Relaxed structures: amorphous Si85Mg15 oxide

A learned potential made each cell by melting and quenching, and DFT then relaxed it at 0 K.

A cell of the glass, with its volume free (Mg6O66Si30), relaxed in r2SCAN+rVV10:
102
Lattice="11.4296 0 0 0 11.4296 0 0 0 11.4296" pbc="T T T"
O 6.022 5.088 0.147
O 7.996 9.424 0.195
Si 7.65 7.842 0.576
O 1.416 4.619 0.705
O 6.043 7.666 0.672
O 3.715 6.216 0.798
Si 11.207 10.668 0.876
Si 5.464 11.302 0.864
O 4.883 1.477 1.017
Si 0.018 5.435 0.993
Si 5.333 6.253 1.049
O 9.697 11.338 1.028
O 11.046 9.066 1.08
Si 8.323 10.588 1.408
O 0.589 6.776 1.643
O 4.38 10.454 1.644
O 6.975 11.417 1.552
Mg 1.236 1.657 1.872
O 8.384 7.381 1.944
O 0.851 11.225 1.933
O 10.523 4.639 2.063
Si 0.285 8.213 2.296
Si 4.499 1.89 2.592
O 5.663 5.962 2.6
O 2.959 1.474 2.744
O 4.796 3.477 2.723
Mg 2.786 10.614 2.736
O 8.599 9.794 2.778
O 10.93 2.145 2.943
O 1.528 8.876 3.03
Si 8.919 8.269 3.192
Si 10.91 3.78 3.352
O 10.516 8.032 3.42
Si 4.927 4.87 3.526
O 5.553 1.179 3.613
O 8.307 1.234 3.73
O 3.399 5.41 3.685
O 0.957 4.216 3.79
Si 9.735 1.853 4.165
O 9.728 3.507 4.443
Si 6.868 1.109 4.553
Si 2.193 4.879 4.601
O 8.165 7.97 4.572
O 2.91 10.515 4.742
Mg 1.174 9.507 4.821
O 5.76 4.732 4.903
O 10.403 1.051 5.348
O 1.606 6.133 5.406
O 6.946 2.42 5.498
O 2.828 3.749 5.532
O 6.781 11.224 5.473
O 9.334 10.122 5.609
Si 8.667 8.697 5.941
Si 6.316 3.774 6.092
O 2.428 8.489 6.112
Si 3.409 9.866 6.115
O 4.97 9.474 6.152
O 0.382 10.417 6.235
Si 10.426 11.137 6.301
O 9.761 7.714 6.571
Si 1.989 7.05 6.683
Si 6.319 10.212 6.681
O 2.986 1.614 6.899
Si 3.419 3.144 6.895
O 7.4 8.983 6.892
O 5.026 3.334 6.97
O 7.447 4.503 6.989
O 10.044 5.163 7.243
O 3.235 6.495 7.542
O 3.104 10.572 7.537
Si 10.488 6.707 7.57
O 0.643 7.009 7.554
O 9.905 0.174 7.762
O 9.1 2.677 7.91
Si 8.809 4.253 7.855
O 6.245 10.926 8.1
Si 2.855 0.6 8.17
O 2.8 3.97 8.155
Si 3.327 5.402 8.718
O 1.373 0.748 8.789
Si 9.39 1.326 8.804
O 10.01 7.062 9.066
O 4.857 5.286 9.241
O 3.901 1.076 9.288
Mg 5.924 1.087 9.297
O 8.636 4.817 9.381
O 8.099 0.758 9.56
O 10.622 1.732 9.816
Mg 7.297 10.424 9.764
O 5.935 2.876 9.96
O 2.378 5.798 9.984
Si 9.342 6.061 10.134
Si 0.591 0.987 10.175
Si 5.313 4.217 10.408
O 5.764 11.077 10.743
O 8.189 6.927 10.827
O 0.219 10.948 10.781
Mg 3.49 1.895 10.975
O 3.756 3.865 11.114
O 10.515 5.594 11.138
O 1.52 1.753 11.292
Si 2.771 5.162 11.426

A cell of the glass, with its volume free (Mg6O66Si30), relaxed in r2SCAN+rVV10:
102
Lattice="11.4404 0 0 0 11.4404 0 0 0 11.4404" pbc="T T T"
O 8.246 8.075 0.168
O 7.057 1.388 0.26
Mg 5.301 0.583 0.426
O 0.616 1.518 0.524
Si 3.685 3.42 0.625
O 6.217 9.731 0.738
O 10.986 10.647 0.755
O 3.936 4.985 0.862
Si 3.646 6.497 1.194
O 9.466 1.187 1.266
O 5.11 7.232 1.264
O 3.744 9.422 1.303
Si 11.004 0.699 1.401
O 6.821 4.547 1.438
Si 5.207 8.795 1.67
O 3.665 2.712 2.085
O 5.197 0.604 2.445
O 2.693 6.818 2.477
O 11.385 0.859 2.946
Si 6.504 4.441 2.972
Si 4.738 2.028 3.092
O 5.587 8.963 3.179
O 6.077 2.905 3.358
O 5.169 5.293 3.546
Mg 5.806 10.788 3.8
O 7.713 4.976 3.935
Si 2.174 7.158 3.96
O 0.988 6.114 4.328
O 1.641 8.637 4.382
Si 0.192 0.506 4.495
O 4.035 1.836 4.522
O 11.119 10.415 4.653
O 1.773 0.56 4.806
O 3.547 6.986 4.853
Si 4.65 5.795 4.97
Mg 5.456 8.591 5.071
O 7.03 9.822 5.136
O 10.011 5.399 5.241
O 4.48 10.331 5.224
O 8.793 3.074 5.294
Si 8.578 4.659 5.251
Si 0.393 9.155 5.331
O 10.8 7.903 5.411
O 10.858 1.485 5.536
Si 2.794 1.598 5.534
Si 11.279 6.344 5.47
O 8.544 0.438 5.582
O 5.839 6.719 5.694
Si 9.345 1.761 6.036
O 4.204 4.695 6.047
O 2.06 2.797 6.231
Si 7.537 10.827 6.262
O 7.749 5.15 6.584
Si 4.712 11.109 6.593
O 6.225 0.318 6.714
O 3.571 0.821 6.83
O 0.825 9.629 6.826
O 0.575 6.143 6.883
Si 6.633 6.202 7.068
O 8.212 10.026 7.518
O 9.056 1.954 7.61
O 7.22 7.572 7.624
Si 4.103 4.783 7.696
O 4.708 10.044 7.825
Mg 2.287 2.381 8.069
O 5.518 5.562 8.057
O 2.824 5.677 8.159
Si 1.346 6.352 8.282
O 4.035 3.33 8.375
Si 1.157 9.519 8.403
Si 7.918 8.754 8.466
O 1.509 7.932 8.663
O 2.381 10.533 8.755
Si 8.719 2.654 9.027
O 9.613 4.018 9.067
O 9.228 8.101 9.179
Si 3.953 10.445 9.203
Mg 5.298 2.187 9.319
O 0.959 2.219 9.362
O 7.157 2.968 9.397
O 0.41 5.601 9.361
O 11.408 9.997 9.433
O 6.915 9.223 9.661
O 4.586 0.337 9.903
Si 10.598 4.842 10.058
O 9.221 1.588 10.16
O 4.047 9.177 10.194
Si 9.506 7.554 10.706
O 9.644 5.961 10.758
Si 0.881 2.675 10.869
Si 0.089 9.674 11.039
O 4.893 2.723 11.232
O 11.189 3.829 11.158
Si 7.457 9.423 11.175
O 8.454 10.683 11.168
O 2.311 3.306 11.295
O 10.856 8.223 11.266
O 1.663 9.609 11.314
Si 8.531 0.849 11.429
Mg 6.785 3.343 11.432
O 2.843 7.229 11.424
Si 3.029 8.833 11.393
